Relaxed structures from a DFT study of the Σ83 (735)[11-2] symmetric tilt grain boundary in bcc W

They can include metastable forms and reference structures, such as a clean host or a free molecule. Learned potentials proposed many of the starting structures, and made any amorphous part.

One form of the boundary (W144), relaxed in r2SCAN:
144
Lattice="7.7624 0 0 -1.2937 11.7865 0 0 0 25.6044" pbc="T T T"
W 2.388 9.293 0.042
W 1.108 11.694 0.238
W 1.103 2.325 0.451
W -0.211 4.743 0.636
W 6.248 7.159 0.776
W 4.952 9.569 0.92
W 4.959 0.2 1.093
W 3.675 2.613 1.297
W 2.39 5.023 1.492
W 1.096 7.453 1.673
W -0.197 9.868 1.809
W 7.561 0.486 1.977
W 6.255 2.892 2.166
W 4.952 5.305 2.33
W 3.657 7.733 2.515
W 2.38 10.146 2.69
W 2.394 0.774 2.877
W 1.103 3.198 3.052
W -0.2 5.603 3.206
W 6.262 8.024 3.35
W 4.952 10.424 3.477
W 4.939 1.071 3.726
W 3.668 3.443 3.97
W 2.375 5.872 4.13
W 1.099 8.307 4.291
W -0.166 10.721 4.406
W 7.587 1.34 4.555
W 6.249 3.701 4.732
W 4.949 6.114 4.837
W 3.621 8.601 5.166
W 2.361 10.993 5.35
W 2.396 1.63 5.542
W 1.09 4.047 5.666
W -0.201 6.497 5.761
W 6.23 8.946 5.855
W 4.95 11.351 5.904
W 4.855 1.828 6.606
W 3.602 4.237 6.719
W 2.369 6.696 6.846
W -0.182 2.047 7.148
W 1.214 9.109 7.055
W -0.078 11.472 7.079
W 6.29 4.459 7.197
W 5 6.897 7.234
W 5.301 11.065 8.306
W 0.108 6.306 8.443
W 6.612 8.694 8.397
W 2.725 1.569 8.482
W 1.423 3.942 8.464
W 2.679 10.941 8.648
W 3.911 8.545 8.979
W 5.381 5.995 9.503
W 0.2 1.215 9.636
W 6.667 3.582 9.561
W 0.209 10.609 9.734
W 1.474 8.194 9.853
W 2.771 5.789 9.985
W 4.06 3.366 10.138
W 5.325 0.978 10.347
W 5.354 10.31 10.718
W 6.663 7.912 10.894
W 0.23 5.489 11.011
W 1.529 3.087 11.108
W 2.803 0.67 11.231
W 2.769 10.043 11.437
W 4.054 7.624 11.671
W 5.366 5.175 11.92
W 6.675 2.766 12.041
W 0.217 0.373 12.189
W 0.22 9.757 12.358
W 1.509 7.34 12.514
W 2.797 4.911 12.68
W 4.081 2.494 12.844
W 5.361 0.093 13.04
W 5.366 9.461 13.253
W 6.68 7.043 13.438
W 0.22 4.627 13.579
W 1.517 2.218 13.722
W 1.509 11.586 13.895
W 2.794 9.174 14.1
W 4.079 6.763 14.294
W 5.372 4.333 14.475
W 6.666 1.919 14.611
W -1.093 11.301 14.78
W 0.214 8.895 14.968
W 1.517 6.481 15.132
W 2.812 4.054 15.317
W 4.089 1.641 15.492
W 4.074 11.013 15.679
W 5.366 8.589 15.854
W 6.669 6.184 16.008
W 0.207 3.762 16.152
W 1.516 1.363 16.28
W 1.53 10.716 16.528
W 2.801 8.343 16.772
W 4.094 5.915 16.932
W 5.37 3.48 17.093
W 6.635 1.065 17.208
W -1.119 10.447 17.358
W 0.22 8.085 17.534
W 1.52 5.672 17.639
W 2.848 3.185 17.968
W 4.108 0.793 18.153
W 4.073 10.156 18.344
W 5.379 7.74 18.469
W 6.67 5.29 18.563
W 1.518 0.435 18.706
W 0.239 2.84 18.658
W 1.614 9.959 19.408
W 2.867 7.55 19.521
W 4.099 5.09 19.648
W 6.546 0.315 19.882
W 5.255 2.678 19.857
W 6.651 9.739 19.95
W 1.469 4.89 20.037
W 0.179 7.327 19.999
W 1.168 0.722 21.108
W -0.144 3.092 21.199
W 6.361 5.481 21.245
W 5.046 7.844 21.266
W 3.744 10.218 21.284
W 3.79 0.845 21.45
W 2.558 3.242 21.781
W 1.088 5.791 22.305
W -0.198 8.205 22.363
W 6.268 10.571 22.438
W 6.26 1.177 22.536
W 4.994 3.593 22.656
W 3.698 5.997 22.787
W 2.409 8.421 22.94
W 1.143 10.809 23.149
W 1.114 1.476 23.52
W -0.195 3.875 23.696
W 6.239 6.297 23.813
W 4.94 8.699 23.91
W 3.666 11.117 24.033
W 3.7 1.743 24.239
W 2.414 4.162 24.473
W 1.102 6.612 24.722
W -0.206 9.021 24.843
W 6.251 11.414 24.991
W 6.248 2.029 25.161
W 4.96 4.446 25.316
W 3.672 6.876 25.482

One form of the boundary (W140), relaxed in r2SCAN:
140
Lattice="7.7624 0 0 -1.2937 11.7865 0 0 0 24.9393" pbc="T T T"
W 4.973 2.703 0.13
W 3.668 5.097 0.303
W 2.374 7.484 0.433
W 1.074 9.893 0.578
W 1.067 0.557 0.783
W -0.214 2.98 0.991
W 6.265 5.384 1.169
W 4.968 7.778 1.307
W 3.682 10.195 1.436
W 3.672 0.843 1.601
W 2.35 3.271 1.871
W 1.074 5.645 2.091
W -0.217 8.045 2.217
W 6.263 10.477 2.352
W 6.286 1.135 2.537
W 4.99 3.551 2.726
W 3.655 5.91 2.89
W 2.362 8.308 2.978
W 1.064 10.718 3.061
W 1.033 1.429 3.419
W -0.187 3.83 3.686
W 6.266 6.232 3.806
W 4.974 8.65 3.875
W 3.699 11.074 3.956
W 3.672 1.717 4.079
W 2.3 4.071 4.705
W 1.002 6.482 4.849
W -0.281 8.901 4.929
W 6.232 11.345 5.061
W 6.351 1.984 5.257
W 4.985 4.344 5.322
W 3.697 6.76 5.385
W 2.392 9.17 5.406
W 1.118 11.562 5.425
W 3.979 1.715 6.606
W 3.961 11.081 6.63
W 0.122 3.941 6.687
W 6.596 6.321 6.665
W 5.289 8.699 6.65
W 1.321 1.575 7.047
W 2.796 8.324 7.743
W 1.503 10.76 7.694
W 4.082 5.944 7.791
W 5.378 3.589 7.882
W 6.653 1.175 7.989
W -1.104 10.556 8.131
W 0.173 8.134 8.281
W 1.452 5.723 8.397
W 2.727 3.364 8.655
W 4.079 0.914 9.038
W 4.115 10.257 9.165
W 5.408 7.843 9.265
W 6.699 5.444 9.366
W 0.203 3.042 9.524
W 1.464 0.629 9.767
W 1.494 9.931 10.073
W 2.796 7.519 10.197
W 4.093 5.137 10.31
W 5.401 2.758 10.468
W 6.692 0.326 10.639
W 6.683 9.677 10.821
W 0.207 7.251 10.979
W 1.488 4.863 11.142
W 2.774 2.471 11.323
W 4.096 0.03 11.544
W 4.112 9.378 11.731
W 5.4 6.973 11.881
W 6.687 4.583 12.038
W 0.209 2.171 12.196
W 0.199 11.526 12.392
W 1.495 9.084 12.6
W 2.8 6.689 12.772
W 4.095 4.302 12.903
W 5.395 1.894 13.048
W 5.401 11.23 13.252
W 6.683 8.806 13.461
W 0.203 6.403 13.639
W 1.501 4.008 13.777
W 2.786 1.592 13.905
W 2.797 10.943 14.071
W 4.119 8.515 14.34
W 5.395 6.141 14.561
W 6.686 3.742 14.687
W 0.206 1.309 14.822
W 0.182 10.651 15.007
W 1.478 8.236 15.196
W 4.106 3.478 15.448
W 2.813 5.876 15.36
W 5.405 1.068 15.531
W 5.436 10.357 15.889
W 6.656 7.956 16.156
W 1.495 3.137 16.345
W 0.203 5.554 16.276
W 2.77 0.712 16.426
W 2.797 10.069 16.549
W 4.169 7.716 17.175
W 5.467 5.305 17.319
W 6.75 2.886 17.399
W 0.237 0.442 17.53
W 0.118 9.803 17.727
W 1.484 7.442 17.792
W 5.35 0.225 17.895
W 4.077 2.617 17.875
W 2.771 5.027 17.854
W 2.508 0.705 19.099
W 1.18 3.087 19.12
W -0.128 5.465 19.134
W 2.49 10.071 19.075
W 6.347 7.846 19.156
W 5.148 10.212 19.517
W 4.966 1.026 20.163
W 3.673 3.462 20.213
W 2.387 5.842 20.26
W 1.091 8.197 20.351
W -0.184 10.611 20.459
W 7.573 1.23 20.6
W 6.295 3.653 20.751
W 5.017 6.064 20.866
W 3.742 8.422 21.124
W 2.39 10.872 21.508
W 2.354 1.529 21.635
W 1.061 3.943 21.735
W -0.231 6.343 21.836
W 6.266 8.745 21.994
W 5.005 11.157 22.237
W 4.975 1.855 22.543
W 3.673 4.267 22.667
W 2.376 6.649 22.78
W 1.068 9.029 22.937
W -0.224 11.461 23.109
W -0.214 2.11 23.291
W 6.262 4.535 23.449
W 4.981 6.923 23.612
W 3.695 9.316 23.792
W 2.372 11.756 24.014
W 2.357 2.408 24.201
W 1.069 4.813 24.351
W -0.219 7.204 24.508
W 6.26 9.616 24.666
W 6.27 0.261 24.862

One form of the boundary (W146), relaxed in r2SCAN:
146
Lattice="7.7624 0 0 -1.2937 11.7865 0 0 0 25.9591" pbc="T T T"
W 6.049 10.165 0.161
W 6.054 0.805 0.279
W 4.762 3.21 0.428
W 3.463 5.612 0.624
W 2.155 8.021 0.825
W 0.863 10.438 0.969
W 0.866 1.073 1.089
W 7.333 3.499 1.292
W 6.047 5.9 1.527
W 4.761 8.313 1.726
W 3.46 10.734 1.865
W 3.47 1.36 1.973
W 2.171 3.773 2.121
W 0.848 6.192 2.387
W -0.447 8.585 2.607
W 6.03 11.008 2.757
W 6.047 1.661 2.895
W 4.781 4.077 3.069
W 3.467 6.492 3.231
W 2.145 8.873 3.398
W 0.85 11.269 3.508
W 0.862 1.903 3.608
W -0.454 4.386 3.979
W 6.039 6.766 4.259
W 4.744 9.192 4.359
W 3.48 2.222 4.538
W 3.464 11.606 4.453
W 2.183 4.632 4.622
W 0.759 7.104 5.128
W -0.526 9.49 5.337
W 7.266 0.108 5.424
W 6.003 2.546 5.602
W 4.705 4.929 5.756
W 3.426 7.32 5.817
W 2.139 0.272 5.943
W 2.122 9.675 5.892
W 0.851 2.691 5.98
W 1.838 5.502 6.993
W 4.579 10.144 7.045
W 4.572 0.698 7.064
W 3.249 3.079 7.085
W 5.825 7.844 7.081
W 6.927 5.54 7.465
W 1.699 0.986 8.292
W 0.407 3.343 8.255
W 1.72 10.351 8.302
W 2.994 7.9 8.37
W 4.343 5.494 8.5
W 5.535 3.049 8.719
W 6.826 0.647 8.808
W -0.912 10.005 8.893
W 0.378 7.569 9.075
W 1.755 5.177 9.561
W 4.32 0.344 9.824
W 3.034 2.766 9.76
W 4.332 9.71 9.867
W 5.623 7.3 10.002
W 6.86 4.922 10.324
W 0.398 2.458 10.634
W 1.697 0.039 10.712
W 1.705 9.42 10.797
W 3.029 7.044 10.97
W 4.326 4.633 11.186
W 5.603 2.199 11.367
W 5.597 11.549 11.468
W -0.871 9.139 11.605
W 0.412 6.751 11.83
W 1.713 4.343 12.109
W 3.011 1.913 12.281
W 3.011 11.275 12.374
W 4.313 8.866 12.501
W 5.606 6.466 12.721
W 6.889 4.056 12.954
W 0.419 1.622 13.141
W 0.414 10.982 13.259
W 1.707 8.576 13.408
W 3.005 6.175 13.603
W 4.314 3.766 13.804
W 5.606 1.349 13.949
W 5.603 10.713 14.069
W -0.864 8.287 14.272
W 0.422 5.887 14.506
W 1.708 3.473 14.705
W 3.009 1.053 14.845
W 2.999 10.426 14.953
W 4.298 8.013 15.1
W 5.621 5.594 15.367
W 6.915 3.201 15.587
W 0.439 0.779 15.736
W 0.422 10.126 15.875
W 1.688 7.71 16.048
W 3.002 5.294 16.211
W 4.324 2.913 16.377
W 5.619 0.517 16.488
W 5.607 9.883 16.588
W 6.923 7.4 16.958
W 0.429 5.02 17.239
W 1.725 2.595 17.338
W 3.005 0.18 17.433
W 2.989 9.564 17.518
W 4.286 7.154 17.601
W 5.709 4.683 18.108
W 6.994 2.296 18.317
W -0.798 11.678 18.404
W 0.466 9.241 18.582
W 1.764 6.857 18.735
W 3.042 4.466 18.797
W 4.347 2.112 18.871
W 4.33 11.515 18.923
W 5.618 9.095 18.959
W 1.889 1.643 20.025
W 4.631 6.285 19.972
W 1.897 11.089 20.044
W 0.644 3.943 20.06
W 3.219 8.708 20.064
W -0.458 6.247 20.445
W 6.062 8.443 21.234
W 4.748 1.435 21.282
W 3.475 3.886 21.349
W 4.77 10.801 21.271
W 2.126 6.293 21.479
W 0.933 8.737 21.698
W -0.357 11.14 21.787
W 7.381 1.781 21.872
W 6.09 4.217 22.055
W 4.714 6.609 22.54
W 3.434 9.02 22.74
W 2.137 2.077 22.847
W 2.149 11.443 22.804
W 0.846 4.487 22.981
W -0.391 6.865 23.303
W 6.071 9.328 23.613
W 4.771 11.748 23.692
W 4.763 2.367 23.777
W 3.44 4.742 23.95
W 2.143 7.154 24.166
W 0.865 9.587 24.347
W 0.872 0.237 24.448
W 7.34 2.648 24.585
W 6.057 5.035 24.81
W 4.756 7.443 25.089
W 3.458 9.874 25.261
W 3.458 0.512 25.353
W 2.156 2.921 25.481
W 0.862 5.321 25.7
W -0.42 7.73 25.934

The cleaved cell (W144), relaxed in r2SCAN:
144
Lattice="7.7624 0 0 -1.2937 11.7865 0 0 0 38.6044" pbc="T T F"
W 5.417 11.025 6.977
W 6.67 8.652 7.109
W 0.207 6.249 7.269
W 1.487 3.844 7.44
W 2.78 1.429 7.585
W 2.827 10.811 7.722
W 4.116 8.404 7.886
W 5.404 6.005 8.042
W 6.692 3.606 8.197
W 0.215 1.192 8.318
W 0.219 10.582 8.439
W 1.509 8.191 8.599
W 2.804 5.793 8.774
W 4.094 3.379 8.932
W 5.384 0.983 9.065
W 5.394 10.308 9.353
W 6.685 7.897 9.526
W 0.214 5.491 9.688
W 1.508 3.092 9.851
W 2.798 0.679 10.008
W 2.799 10.046 10.189
W 4.084 7.623 10.384
W 5.378 5.212 10.553
W 6.673 2.798 10.708
W 0.209 0.386 10.888
W 0.213 9.763 11.072
W 1.506 7.351 11.242
W 2.797 4.93 11.416
W 4.091 2.516 11.574
W 5.381 0.096 11.758
W 5.383 9.456 11.971
W 6.68 7.044 12.143
W 0.213 4.634 12.301
W 1.509 2.219 12.466
W 1.514 11.587 12.642
W 2.801 9.173 12.834
W 4.087 6.761 13.015
W 5.377 4.341 13.179
W 6.666 1.928 13.325
W -1.088 11.302 13.5
W 0.219 8.896 13.69
W 1.518 6.485 13.856
W 2.815 4.059 14.04
W 4.095 1.646 14.209
W 4.083 11.02 14.396
W 5.374 8.597 14.564
W 6.671 6.193 14.714
W 0.206 3.776 14.863
W 1.516 1.373 14.999
W 1.534 10.726 15.247
W 2.807 8.351 15.484
W 4.096 5.926 15.644
W 5.372 3.492 15.801
W 6.639 1.078 15.92
W -1.114 10.457 16.073
W 0.223 8.093 16.25
W 1.52 5.681 16.353
W 2.847 3.197 16.676
W 4.11 0.807 16.866
W 4.077 10.165 17.054
W 5.38 7.752 17.182
W 6.666 5.298 17.28
W 1.522 0.447 17.43
W 0.238 2.847 17.377
W 1.609 9.962 18.114
W 2.864 7.559 18.242
W 4.096 5.103 18.363
W 6.539 0.325 18.599
W 5.25 2.69 18.576
W 0.174 7.335 18.717
W 6.648 9.745 18.673
W 1.465 4.899 18.754
W 1.155 0.723 19.826
W -0.154 3.101 19.911
W 6.351 5.488 19.957
W 5.037 7.854 19.978
W 3.734 10.225 19.991
W 3.774 0.847 20.154
W 2.539 3.247 20.495
W 1.073 5.797 21.02
W -0.216 8.21 21.078
W 6.253 10.577 21.16
W 6.244 1.184 21.251
W 4.979 3.601 21.37
W 3.686 6.011 21.503
W 2.392 8.434 21.66
W 1.13 10.821 21.879
W 1.097 1.484 22.242
W -0.21 3.884 22.413
W 6.225 6.31 22.535
W 4.925 8.715 22.634
W 3.652 11.129 22.754
W 3.687 1.755 22.955
W 2.401 4.172 23.186
W 1.084 6.624 23.433
W -0.224 9.031 23.561
W 6.235 11.421 23.714
W 6.233 2.039 23.877
W 4.948 4.458 24.031
W 3.659 6.886 24.194
W 2.376 9.296 24.368
W 1.092 11.692 24.555
W 1.086 2.326 24.761
W -0.222 4.752 24.949
W 6.23 7.17 25.099
W 4.934 9.573 25.252
W 4.946 0.194 25.411
W 3.657 2.607 25.596
W 2.374 5.033 25.779
W 1.079 7.458 25.972
W -0.22 9.865 26.126
W 7.539 0.481 26.296
W 6.243 2.892 26.462
W 4.946 5.313 26.632
W 3.649 7.745 26.844
W 2.362 10.157 27.022
W 2.365 0.781 27.185
W 1.073 3.203 27.366
W -0.223 5.621 27.538
W 6.239 8.033 27.712
W 4.944 10.438 27.888
W 4.944 1.065 28.05
W 3.652 3.478 28.219
W 2.364 5.904 28.415
W 1.069 8.322 28.596
W -0.22 10.732 28.748
W 7.542 1.345 28.913
W 6.248 3.752 29.076
W 4.958 6.166 29.249
W 3.655 8.625 29.535
W 2.366 11.021 29.666
W 2.37 1.647 29.828
W 1.075 4.046 30.001
W -0.218 6.439 30.158
W 6.247 8.837 30.28
W 4.963 11.25 30.397
W 4.97 1.861 30.559
W 3.682 4.263 30.715
W 2.393 6.673 30.882
W 1.051 9.079 31.02
W -0.24 11.486 31.162
W -0.226 2.105 31.333
W 6.234 4.512 31.494
W 4.981 6.882 31.627

The cleaved cell (W144), relaxed in r2SCAN:
144
Lattice="7.7624 0 0 -1.2937 11.7865 0 0 0 38.6044" pbc="T T F"
W 5.481 10.952 6.621
W 1.496 3.808 7.031
W 2.757 1.42 7.142
W 2.817 10.831 7.262
W 4.086 8.446 7.465
W 5.335 6.019 7.627
W 6.672 3.609 7.755
W 0.174 1.184 7.863
W 0.159 10.58 7.972
W 1.499 8.19 8.221
W 2.781 5.772 8.359
W 4.075 3.359 8.481
W 5.359 0.958 8.608
W 6.673 7.904 8.991
W 5.37 10.306 8.954
W 0.187 5.533 9.113
W 1.491 3.096 9.394
W 2.769 0.681 9.557
W 2.756 10.054 9.729
W 4.073 7.642 9.919
W 5.355 5.237 10.059
W 6.652 2.822 10.228
W 0.186 0.403 10.436
W 0.177 9.773 10.604
W 1.48 7.362 10.754
W 2.773 4.946 10.939
W 4.071 2.531 11.112
W 5.354 0.118 11.305
W 5.353 9.471 11.519
W 6.661 7.067 11.626
W 0.185 4.661 11.796
W 1.484 2.237 12.001
W 1.486 11.597 12.181
W 2.772 9.185 12.369
W 4.066 6.775 12.54
W 5.359 4.363 12.704
W 6.646 1.949 12.863
W -1.113 11.319 13.042
W 0.193 8.907 13.214
W 1.49 6.502 13.374
W 2.789 4.079 13.568
W 4.071 1.665 13.745
W 4.058 11.037 13.937
W 5.355 8.606 14.094
W 6.65 6.209 14.239
W 0.184 3.794 14.389
W 1.496 1.391 14.533
W 1.511 10.741 14.778
W 2.783 8.366 15.01
W 4.076 5.945 15.173
W 5.349 3.513 15.332
W 6.614 1.096 15.45
W -1.136 10.472 15.605
W 0.203 8.11 15.778
W 1.499 5.7 15.879
W 2.829 3.216 16.206
W 4.087 0.825 16.405
W 4.056 10.183 16.586
W 5.359 7.77 16.715
W 6.651 5.321 16.801
W 0.215 2.872 16.898
W 1.497 0.461 16.958
W 1.592 9.979 17.651
W 2.848 7.575 17.772
W 4.079 5.119 17.893
W 6.525 0.346 18.133
W 5.237 2.711 18.103
W 0.158 7.356 18.245
W 6.629 9.767 18.202
W 1.449 4.917 18.28
W 1.149 0.748 19.355
W -0.161 3.121 19.44
W 6.34 5.511 19.485
W 5.025 7.876 19.511
W 3.724 10.248 19.524
W 3.767 0.875 19.696
W 2.529 3.274 20.036
W 1.068 5.823 20.545
W -0.221 8.236 20.608
W 6.247 10.601 20.69
W 6.238 1.207 20.782
W 4.974 3.626 20.9
W 3.683 6.036 21.037
W 2.388 8.46 21.192
W 1.125 10.845 21.411
W 1.097 1.502 21.768
W -0.211 3.905 21.937
W 6.223 6.333 22.063
W 4.92 8.74 22.167
W 3.648 11.152 22.29
W 3.683 1.777 22.491
W 2.397 4.193 22.716
W 1.082 6.648 22.962
W -0.227 9.056 23.092
W 6.234 11.445 23.245
W 6.233 2.062 23.408
W 4.947 4.483 23.562
W 3.656 6.91 23.724
W 2.373 9.322 23.903
W 1.09 11.717 24.093
W 1.083 2.349 24.297
W -0.227 4.778 24.476
W 6.226 7.199 24.628
W 4.935 9.597 24.788
W 4.947 0.218 24.951
W 3.661 2.634 25.134
W 2.379 5.058 25.311
W 1.074 7.484 25.502
W -0.224 9.89 25.666
W 7.539 0.503 25.836
W 6.238 2.913 25.996
W 4.942 5.34 26.168
W 3.653 7.77 26.377
W 2.368 10.177 26.557
W 2.37 0.799 26.722
W 1.076 3.214 26.873
W -0.226 5.628 27.031
W 6.235 8.057 27.247
W 4.947 10.459 27.425
W 4.947 1.086 27.582
W 3.648 3.499 27.754
W 2.359 5.93 27.927
W 1.077 8.348 28.117
W -0.215 10.755 28.288
W 7.542 1.363 28.442
W 6.242 3.773 28.597
W 4.938 6.191 28.796
W 3.657 8.66 29.108
W 2.372 11.059 29.211
W 2.377 1.658 29.353
W 1.075 4.044 29.496
W -0.231 6.465 29.613
W 6.242 8.891 29.858
W 4.972 11.292 29.938
W 4.984 1.921 30.119
W 3.68 4.314 30.314
W 2.376 6.714 30.499
W 1.063 9.113 30.592
W -0.235 11.537 30.706
W -0.225 2.168 30.906
W 6.271 4.555 31.109
W 4.976 6.903 31.228
W 0.956 4.95 31.878
W -0.202 7.204 31.984
